Relaxed point defects in Zn2Ge2AsP3 (C2)

Each is one defect in a periodic cell, named by the atoms that it adds and removes. Nearby atoms may have rearranged, and its site needn't be the most stable one. Unless it was free, the lattice is the bulk crystal's, which may come from another functional.

One interstitial Ge atom (As6Ge13P18Zn12, charge +1, atomic moments summing to 0.6 μB), relaxed in r2SCAN:
49
Lattice="3.5907 -8.2389 4.9202 3.5907 8.2389 4.9202 -4.9609 0 9.8423" pbc="T T T"
P 1.211 -4.062 3.678
P 1.217 1.421 3.657
Zn -0.571 0.033 4.256
As 3.524 4.223 4.929
Zn 1.875 -2.809 5.547
Zn 1.665 2.759 5.543
P 0.248 -1.217 6.074
Ge -1.579 -2.423 6.707
Ge 4.209 -5.465 6.784
Ge 4.127 0.127 6.811
Ge 4.173 5.581 6.826
P 2.378 -4.149 7.385
P 2.353 1.499 7.381
P 2.353 6.904 7.39
Ge 0.598 0.108 7.947
Ge 0.521 5.591 7.944
Ge 0.532 -5.443 7.983
P -1.214 -4 8.526
P -1.332 1.325 8.468
P 4.476 -1.197 8.696
Zn 2.844 -2.787 9.226
Zn -3.103 -0.095 9.168
Zn 3.05 2.741 9.227
As 1.016 -1.326 9.843
As 1.192 4.232 9.841
As 1.106 -6.859 9.855
Zn -0.836 2.532 10.341
Zn -0.837 -2.764 10.514
Zn 5.276 0.039 10.531
P 3.495 -4.06 11.093
P -2.581 -1.332 11.114
P 3.498 1.434 11.119
Ge 1.692 -5.414 11.686
Ge 1.716 0.045 11.7
Ge -0.156 4.218 12.173
P -0.131 -4.11 12.304
P -0.127 1.345 12.31
P -0.141 6.769 12.277
Ge -1.952 -5.423 12.916
Ge -1.963 0.031 12.911
Ge -2.247 5.816 13.016
P 2.318 -1.32 13.498
Zn 0.589 -2.768 14.091
Zn 0.551 2.696 14.222
As -1.357 -6.87 14.749
As -1.264 -1.338 14.774
Zn 2.819 -0.049 15.424
P 0.992 -4.002 16.077
P 1.055 1.385 16.081

Zn in place of one As atom (As5Ge12P18Zn13, charge +2, atomic moments summing to 0.6 μB), loosely relaxed in r2SCAN:
48
Lattice="3.5907 -8.2389 4.9202 3.5907 8.2389 4.9202 -4.9609 0 9.8423" pbc="T T T"
P 1.207 -4.093 3.683
P 1.21 1.426 3.67
Zn -0.551 0.031 4.317
As 3.586 -1.355 4.925
As 3.58 4.138 4.91
Zn 1.699 -2.764 5.579
Zn 1.676 2.765 5.572
P -0.053 -1.296 6.188
Ge 4.163 -5.576 6.692
Ge 4.136 0.147 6.723
Ge 4.199 5.523 6.788
P 2.396 -4.122 7.35
P 2.323 1.437 7.394
P 2.396 6.852 7.455
Ge 0.537 -5.374 7.986
Ge 0.529 0.077 7.986
Ge 0.505 5.564 7.994
P -1.286 -4.021 8.583
P 4.878 -1.191 8.552
P -1.304 1.452 8.577
Zn 3.018 -2.763 9.195
Zn -2.861 -0.145 9.2
Zn 2.99 2.779 9.199
As 1.106 -6.828 9.831
As 1.129 -1.36 9.832
As 1.099 4.188 9.882
Zn -0.776 -2.764 10.508
Zn -0.791 2.765 10.481
Zn 5.082 -0.156 10.688
P 3.506 -4.049 11.108
P -2.562 -1.326 11.146
P 3.514 1.48 11.096
Ge 1.683 -5.408 11.689
Ge 1.709 0.063 11.699
Ge 1.738 5.623 11.722
P -0.132 1.378 12.249
P -0.137 -4.112 12.331
P -0.207 6.937 12.285
Ge -1.979 -5.452 12.812
Ge -1.948 0.087 12.925
Ge -1.981 5.5 12.865
P 2.296 -1.317 13.493
Zn 0.503 2.804 13.978
Zn 0.531 -2.74 14.125
Zn 2.762 0.05 15.347
P 0.967 1.485 15.892
P 0.997 -4.1 15.975
Zn 1.856 0.548 18.708

Zn in place of one As atom (As5Ge12P18Zn13, charge -2, atomic moments summing to 0.5 μB), relaxed in r2SCAN:
48
Lattice="3.5907 -8.2389 4.9202 3.5907 8.2389 4.9202 -4.9609 0 9.8423" pbc="T T T"
P 1.2 -4.052 3.627
P 1.202 1.467 3.691
Zn -0.578 0.026 4.27
Zn 3.587 -6.878 4.918
Zn 1.688 -2.763 5.557
Zn 1.736 2.759 5.575
P -0.089 -1.31 6.174
Ge 4.165 -5.477 6.717
Ge 4.202 0.088 6.775
Ge 4.171 5.601 6.813
P 2.363 -4.08 7.391
P 2.376 1.403 7.385
P 2.318 6.91 7.374
Ge 0.547 -5.403 7.941
Ge 0.509 0.11 7.966
Ge 0.53 5.556 7.983
P -1.295 -4.08 8.567
P 4.751 -1.345 8.559
P -1.366 1.403 8.603
Zn 2.971 -2.758 9.213
Zn -3.131 -0.069 9.247
Zn 3.042 2.751 9.2
As 1.11 -6.81 9.837
As 1.111 -1.309 9.838
As 1.11 4.108 9.839
Zn 5.352 -0.071 10.428
Zn -0.757 -2.755 10.465
Zn -0.822 2.749 10.473
P 3.514 -4.081 11.11
P -2.537 -1.341 11.118
P 3.587 1.404 11.07
Ge 1.674 -5.403 11.734
Ge 1.717 0.111 11.709
Ge 1.692 5.557 11.695
P -0.142 -4.08 12.281
P -0.155 1.403 12.286
P -0.102 6.909 12.3
Ge -1.98 0.089 12.903
Ge -1.953 5.6 12.861
Ge -1.942 -5.478 12.956
P 2.311 -1.309 13.499
Zn 0.532 -2.761 14.115
Zn 0.484 2.757 14.099
As -1.369 -1.341 14.759
As -1.369 4.213 14.757
Zn 2.798 0.024 15.405
P 1.023 -4.051 16.044
P 1.018 1.465 15.983
